Relaxed structures: PtAl4Ge

The outermost plane of Al on both faces of a (101) film of PtAl4Ge was replaced by Ga, In or Tl. The film has 24 atoms in its cell. They relaxed, at the in-plane lattice that an earlier step gave it.

A (101) film of PtAl4Ge, about 14 Å thick (on the ordered crystal's own axes), relaxed in PBEsol:
24
Lattice="7.2272 0 0 0 4.275 0 0 0 25.1646" pbc="T T F"
Al 6.886 0 6.687
Al 3.576 2.137 6.773
Ge 1.015 2.137 7.129
Pt 4.614 0 7.521
Al 2.212 0 8.284
Al 5.784 2.137 8.277
Al 0.993 2.137 9.917
Al 4.453 0 9.982
Pt 2.076 0 10.814
Ge 5.729 2.137 10.901
Al 3.14 2.137 11.621
Al 6.993 0 11.811
Al 2.046 0 13.353
Al 5.899 2.137 13.543
Ge 3.309 2.137 14.263
Pt 6.963 0 14.35
Al 4.585 0 15.183
Al 0.818 2.137 15.247
Al 6.826 0 16.88
Al 3.254 2.137 16.887
Pt 4.425 0 17.644
Ge 0.797 2.137 18.035
Al 5.463 2.137 18.392
Al 2.152 0 18.478

A (101) film of PtAl4Ge, about 14 Å thick (on the ordered crystal's own axes), with Ga for the outermost Al, relaxed in PBEsol:
24
Lattice="7.2272 0 0 0 4.275 0 0 0 24.7855" pbc="T T F"
Ga 6.897 0 6.407
Ga 3.541 2.137 6.531
Ge 1 2.137 7.013
Pt 4.606 0 7.324
Al 2.216 0 8.113
Al 5.766 2.137 8.071
Al 1.019 2.137 9.739
Al 4.474 0 9.779
Pt 2.106 0 10.646
Ge 5.743 2.137 10.692
Al 3.173 2.137 11.458
Al 7.002 0 11.603
Al 2.036 0 13.183
Al 5.865 2.137 13.327
Pt 6.932 0 14.14
Ge 3.295 2.137 14.093
Al 4.564 0 15.007
Al 0.792 2.137 15.047
Al 6.822 0 16.672
Al 3.272 2.137 16.714
Pt 4.432 0 17.462
Ge 0.811 2.137 17.772
Ga 5.497 2.137 18.255
Ga 2.142 0 18.379

A (101) film of PtAl4Ge, about 14 Å thick (on the ordered crystal's own axes), with In for the outermost Al, relaxed in PBEsol:
24
Lattice="7.2272 0 0 0 4.275 0 0 0 24.7855" pbc="T T F"
In 6.757 0 5.776
In 3.257 2.137 5.91
Pt 4.409 0 7.244
Ge 0.774 2.137 7.345
Al 5.524 2.137 7.932
Al 2.076 0 8.152
Al 4.474 0 9.696
Al 1.082 2.137 9.898
Ge 5.765 2.137 10.587
Pt 2.19 0 10.734
Al 7.018 0 11.54
Al 3.295 2.137 11.545
Al 2.02 0 13.245
Al 5.743 2.137 13.241
Pt 6.848 0 14.052
Ge 3.273 2.137 14.199
Al 0.729 2.137 14.887
Al 4.564 0 15.09
Al 6.962 0 16.634
Al 3.514 2.137 16.854
Ge 1.037 2.137 17.44
Pt 4.629 0 17.541
In 5.782 2.137 18.876
In 2.281 0 19.01

A (101) film of PtAl4Ge, about 14 Å thick (on the ordered crystal's own axes), with Tl for the outermost Al, relaxed in PBEsol:
24
Lattice="7.2272 0 0 0 4.275 0 0 0 24.7855" pbc="T T F"
Tl 6.773 0 5.563
Tl 3.228 2.137 5.659
Pt 4.41 0 7.32
Ge 0.764 2.137 7.331
Al 5.505 2.137 7.924
Al 2.049 0 8.123
Al 4.452 0 9.741
Al 1.035 2.137 9.865
Ge 5.73 2.137 10.624
Pt 2.149 0 10.715
Al 3.251 2.137 11.516
Al 7.004 0 11.554
Al 2.035 0 13.232
Al 5.787 2.137 13.27
Pt 6.889 0 14.071
Ge 3.308 2.137 14.162
Al 0.777 2.137 14.921
Al 4.586 0 15.044
Al 6.989 0 16.663
Al 3.533 2.137 16.862
Pt 4.629 0 17.465
Ge 1.047 2.137 17.455
Tl 5.81 2.137 19.127
Tl 2.265 0 19.222
